Relaxed structures: Fm-3m NaH(100) on P63mc CdSe(10-10)

8 cells of NaH(100) on 3 of CdSe(10-10), with [011] along [0001]; the film is strained by +4.7% and −3.5% in the plane and −0.4% along its normal. The learned potential PET-MAD placed the film on the substrate, for up to three pairs of terminations. DFT then relaxed up to 6 Å on each side of the interface, with the rest of the substrate held and the rest of the film rigid, and the same atoms of each slab alone.

The interface (36 Cd, 64 H, 64 Na and 36 Se atoms), relaxed in r2SCAN+rVV10:
200
Lattice="0 7.0487 0 -12.9854 0 0 0 0 53.76" pbc="T T F"
Se -10.822 4.154 7.242
Se -6.494 4.154 7.242
Se -2.165 4.154 7.242
Cd -10.818 6.536 8.079
Cd -6.49 6.536 8.079
Cd -2.161 6.536 8.079
Cd -8.657 3.524 8.59
Cd -4.328 3.524 8.59
Cd 0 3.524 8.59
Se -8.656 0.805 8.71
Se -4.327 0.805 8.71
Se 0.001 0.805 8.71
Se -8.658 4.354 11.144
Se -4.329 4.354 11.144
Se -0.001 4.354 11.144
Cd -8.656 7.003 11.23
Cd -4.328 7.003 11.23
Cd 0.001 7.003 11.23
Se -10.821 0.87 12.422
Se -6.493 0.87 12.422
Se -2.164 0.87 12.422
Cd -10.821 3.523 12.422
Cd -6.493 3.523 12.422
Cd -2.164 3.523 12.422
Se -10.821 4.394 14.921
Se -6.493 4.394 14.921
Se -2.164 4.394 14.921
Cd -10.821 7.047 14.921
Cd -6.493 7.047 14.921
Cd -2.164 7.047 14.921
Se -8.657 0.87 16.171
Se -4.329 0.87 16.171
Se 0 0.87 16.171
Cd -8.657 3.523 16.171
Cd -4.329 3.523 16.171
Cd 0 3.523 16.171
Se -8.657 4.394 18.669
Se -4.329 4.394 18.669
Se 0 4.394 18.669
Cd -8.657 7.047 18.669
Cd -4.329 7.047 18.669
Cd 0 7.047 18.669
Se -10.821 0.87 19.919
Se -6.493 0.87 19.919
Se -2.164 0.87 19.919
Cd -10.821 3.523 19.919
Cd -6.493 3.523 19.919
Cd -2.164 3.523 19.919
Se -10.821 4.394 22.418
Se -6.493 4.394 22.418
Se -2.164 4.394 22.418
Cd -10.821 7.047 22.418
Cd -6.493 7.047 22.418
Cd -2.164 7.047 22.418
Se -8.657 0.906 23.607
Se -4.329 0.902 23.579
Se 0 0.9 23.58
Cd -4.326 3.539 23.645
Cd -0.002 3.537 23.644
Cd -8.657 3.575 23.785
Cd -12.959 0.028 26.04
Cd -4.361 0.029 26.037
Se -4.309 4.404 26.136
Se -0.037 4.404 26.133
Cd -8.659 7.021 26.064
Se -8.667 4.326 26.371
Se -2.168 0.778 27.293
Cd -2.172 3.409 27.324
Se -10.815 0.702 27.361
Se -6.503 0.706 27.361
Cd -10.962 3.333 27.421
Cd -6.376 3.339 27.42
H -11.604 3.637 29.211
H -5.753 3.643 29.214
H -2.183 3.69 29.208
Na -3.84 1.317 29.71
Na -0.554 1.333 29.721
Na -3.869 5.327 29.666
Na -0.532 5.337 29.693
Na -7.145 5.441 29.831
Na -10.238 5.453 29.821
Na -10.22 1.597 30.034
Na -7.152 1.59 30.03
H -8.683 3.468 30.041
H -2.204 6.775 30.231
H -11.992 6.881 30.218
H -5.389 6.868 30.224
H -8.687 6.992 30.226
H -3.819 1.77 32.189
H -0.582 1.77 32.192
Na -8.692 3.493 32.327
H -3.828 5.096 32.333
H -0.573 5.097 32.323
Na -2.205 6.904 32.34
H -10.352 1.724 32.366
H -7.034 1.723 32.366
Na -2.203 3.447 32.358
Na -11.92 3.464 32.405
Na -5.466 3.464 32.404
H -10.341 5.184 32.378
H -7.049 5.183 32.382
Na -11.955 6.932 32.372
Na -8.692 6.944 32.423
Na -5.43 6.929 32.373
Na -10.318 1.675 34.739
Na -7.071 1.675 34.739
Na -3.825 1.675 34.739
Na -0.579 1.675 34.739
H -11.941 3.437 34.739
H -8.695 3.437 34.739
H -5.448 3.437 34.739
H -2.202 3.437 34.739
Na -10.318 5.199 34.739
Na -7.071 5.199 34.739
Na -3.825 5.199 34.739
Na -0.579 5.199 34.739
H -11.941 6.961 34.739
H -8.695 6.961 34.739
H -5.448 6.961 34.739
H -2.202 6.961 34.739
H -10.318 1.675 37.11
H -7.071 1.675 37.11
H -3.825 1.675 37.11
H -0.579 1.675 37.11
Na -11.941 3.437 37.11
Na -8.695 3.437 37.11
Na -5.448 3.437 37.11
Na -2.202 3.437 37.11
H -10.318 5.199 37.11
H -7.071 5.199 37.11
H -3.825 5.199 37.11
H -0.579 5.199 37.11
Na -11.941 6.961 37.11
Na -8.695 6.961 37.11
Na -5.448 6.961 37.11
Na -2.202 6.961 37.11
Na -10.318 1.675 39.481
Na -7.071 1.675 39.481
Na -3.825 1.675 39.481
Na -0.579 1.675 39.481
H -11.941 3.437 39.481
H -8.695 3.437 39.481
H -5.448 3.437 39.481
H -2.202 3.437 39.481
Na -10.318 5.199 39.481
Na -7.071 5.199 39.481
Na -3.825 5.199 39.481
Na -0.579 5.199 39.481
H -11.941 6.961 39.481
H -8.695 6.961 39.481
H -5.448 6.961 39.481
H -2.202 6.961 39.481
H -10.318 1.675 41.852
H -7.071 1.675 41.852
H -3.825 1.675 41.852
H -0.579 1.675 41.852
Na -11.941 3.437 41.852
Na -8.695 3.437 41.852
Na -5.448 3.437 41.852
Na -2.202 3.437 41.852
H -10.318 5.199 41.852
H -7.071 5.199 41.852
H -3.825 5.199 41.852
H -0.579 5.199 41.852
Na -11.941 6.961 41.852
Na -8.695 6.961 41.852
Na -5.448 6.961 41.852
Na -2.202 6.961 41.852
Na -10.307 1.681 44.215
Na -7.061 1.681 44.215
Na -3.815 1.681 44.215
Na -0.568 1.681 44.215
H -11.938 3.443 44.21
H -8.692 3.443 44.21
H -5.445 3.443 44.21
H -2.199 3.443 44.21
Na -10.307 5.206 44.215
Na -7.061 5.206 44.215
Na -3.815 5.206 44.215
Na -0.568 5.206 44.215
H -11.938 6.967 44.21
H -8.692 6.967 44.21
H -5.445 6.967 44.21
H -2.199 6.967 44.21
H -10.321 1.68 46.593
H -7.074 1.68 46.593
H -3.828 1.68 46.593
H -0.582 1.68 46.593
Na -11.939 3.438 46.571
Na -8.692 3.438 46.571
Na -5.446 3.438 46.571
Na -2.2 3.438 46.571
H -10.321 5.204 46.593
H -7.074 5.204 46.593
H -3.828 5.204 46.593
H -0.582 5.204 46.593
Na -11.939 6.962 46.571
Na -8.692 6.962 46.571
Na -5.446 6.962 46.571
Na -2.2 6.962 46.571

The strained slab of Fm-3m NaH(100) alone (64 H and 64 Na atoms), relaxed in r2SCAN+rVV10:
128
Lattice="0 7.0487 0 -12.9854 0 0 0 0 30.24" pbc="T T F"
Na -3.827 1.671 6.844
Na -0.576 1.671 6.844
H -11.946 3.445 6.831
H -8.699 3.444 6.836
H -5.459 3.444 6.833
H -2.203 3.443 6.829
Na -7.075 5.199 6.849
Na -3.827 5.2 6.843
Na -0.576 5.204 6.845
H -11.947 6.968 6.83
H -8.701 6.969 6.832
H -5.453 6.967 6.829
H -2.207 6.965 6.826
Na -10.309 1.677 6.853
Na -7.078 1.679 6.852
Na -10.316 5.204 6.852
H -10.324 1.68 9.212
H -7.079 1.681 9.212
H -3.832 1.68 9.209
H -0.586 1.68 9.208
Na -11.947 3.437 9.205
Na -8.699 3.44 9.21
Na -5.449 3.439 9.206
Na -2.206 3.436 9.201
H -10.325 5.206 9.213
H -7.079 5.206 9.213
H -3.832 5.204 9.21
H -0.586 5.205 9.21
Na -11.947 6.962 9.211
Na -8.698 6.962 9.217
Na -5.45 6.961 9.209
Na -2.206 6.961 9.209
Na -10.325 1.676 11.56
Na -7.079 1.676 11.56
Na -3.832 1.676 11.56
Na -0.586 1.676 11.56
H -11.948 3.438 11.56
H -8.702 3.438 11.56
H -5.455 3.438 11.56
H -2.209 3.438 11.56
Na -10.325 5.201 11.56
Na -7.079 5.201 11.56
Na -3.832 5.201 11.56
Na -0.586 5.201 11.56
H -11.948 6.963 11.56
H -8.702 6.963 11.56
H -5.455 6.963 11.56
H -2.209 6.963 11.56
H -10.325 1.676 13.931
H -7.079 1.676 13.931
H -3.832 1.676 13.931
H -0.586 1.676 13.931
Na -11.948 3.438 13.931
Na -8.702 3.438 13.931
Na -5.455 3.438 13.931
Na -2.209 3.438 13.931
H -10.325 5.201 13.931
H -7.079 5.201 13.931
H -3.832 5.201 13.931
H -0.586 5.201 13.931
Na -11.948 6.963 13.931
Na -8.702 6.963 13.931
Na -5.455 6.963 13.931
Na -2.209 6.963 13.931
Na -10.325 1.676 16.302
Na -7.079 1.676 16.302
Na -3.832 1.676 16.302
Na -0.586 1.676 16.302
H -11.948 3.438 16.302
H -8.702 3.438 16.302
H -5.455 3.438 16.302
H -2.209 3.438 16.302
Na -10.325 5.201 16.302
Na -7.079 5.201 16.302
Na -3.832 5.201 16.302
Na -0.586 5.201 16.302
H -11.948 6.963 16.302
H -8.702 6.963 16.302
H -5.455 6.963 16.302
H -2.209 6.963 16.302
H -10.325 1.676 18.673
H -7.079 1.676 18.673
H -3.832 1.676 18.673
H -0.586 1.676 18.673
Na -11.948 3.438 18.673
Na -8.702 3.438 18.673
Na -5.455 3.438 18.673
Na -2.209 3.438 18.673
H -10.325 5.201 18.673
H -7.079 5.201 18.673
H -3.832 5.201 18.673
H -0.586 5.201 18.673
Na -11.948 6.963 18.673
Na -8.702 6.963 18.673
Na -5.455 6.963 18.673
Na -2.209 6.963 18.673
Na -10.315 1.683 21.036
Na -7.068 1.683 21.036
Na -3.822 1.683 21.036
Na -0.576 1.683 21.036
H -11.945 3.444 21.031
H -8.699 3.444 21.031
H -5.453 3.444 21.031
H -2.206 3.444 21.031
Na -10.315 5.207 21.036
Na -7.068 5.207 21.036
Na -3.822 5.207 21.036
Na -0.576 5.207 21.036
H -11.945 6.969 21.031
H -8.699 6.969 21.031
H -5.453 6.969 21.031
H -2.206 6.969 21.031
H -10.328 1.681 23.414
H -7.082 1.681 23.414
H -3.835 1.681 23.414
H -0.589 1.681 23.414
Na -11.946 3.439 23.393
Na -8.7 3.439 23.393
Na -5.453 3.439 23.393
Na -2.207 3.439 23.393
H -10.328 5.205 23.414
H -7.082 5.205 23.414
H -3.835 5.205 23.414
H -0.589 5.205 23.414
Na -11.946 6.963 23.393
Na -8.7 6.963 23.393
Na -5.453 6.963 23.393
Na -2.207 6.963 23.393
